Computed properties of AlGeSe (R-3m)

AlGeSe was modelled from AlGeTe (R-3m; itself a constructed crystal) by replacing Te by Se.

Method
We optimised the atoms and lattice with plane-wave rev-vdW-DF2 in Quantum ESPRESSO, keeping the symmetry. We then ran the hybrid HSE06+D3(BJ) (VASP) on the result. For comparison we relaxed it with the machine-learned potential PET-OMat-S+D3(BJ).

Computing times, on virtual CPUs of a shared Intel Xeon server
Method | k-points | One run
rev-vdW-DF2 (Quantum ESPRESSO) | 8×8×8 | 4.2 min on 2 CPUs
r2SCAN+D3(BJ) (VASP) | 8×8×8 | not given
r2SCAN0 (VASP) | 4×4×4 | not given
HSE06+D3(BJ) (VASP) | 4×4×4 | not given
PET-OMat-S+D3(BJ) | n/a | under 1 s on 1 CPU
One run is the wall time to compute the 6-atom cell from scratch, at fixed geometry with those k-points, plus any analysis of its bands, orbitals and charges, which differs between methods.

Properties
Property | rev-vdW-DF2 | HSE06+D3(BJ) | PET-OMat-S+D3(BJ)
Band gap (eV) | 0.57 | 1.43 | n/a
Formation energy (eV/atom) | −0.513 | n/a | −0.457
Volume per atom (Å³) | 24.58 | n/a | 24.05
Bulk modulus (GPa) | 35 | n/a | 35
Harmonic-mean electron mass (m_e) | 0.095 | n/a | n/a

In rev-vdW-DF2 the gap is direct; the valence edge is mainly Ge p; the conduction edge is mainly Al s and Se s. r2SCAN+D3(BJ) in the program VASP disagrees on the harmonic-mean electron mass, giving 0.495 m_e. r2SCAN0 typically makes a semiconductor's gap 0.7 eV too wide. The hybrid r2SCAN0 in the program VASP disagrees on the band gap, giving 2.35 eV.

Stability
At 0 K, rev-vdW-DF2 finds no imaginary vibration at the zone centre.

Structure
data_AlGeSe
_symmetry_space_group_name_H-M 'R-3m'
_symmetry_Int_Tables_number 166
_cell_length_a 3.884
_cell_length_b 3.884
_cell_length_c 33.864
_cell_angle_alpha 90
_cell_angle_beta 90
_cell_angle_gamma 120
loop_
_atom_site_label
_atom_site_fract_x
_atom_site_fract_y
_atom_site_fract_z
Al1 0 0 0.2525
Ge1 0 0 0.18
Se1 0 0 0.3819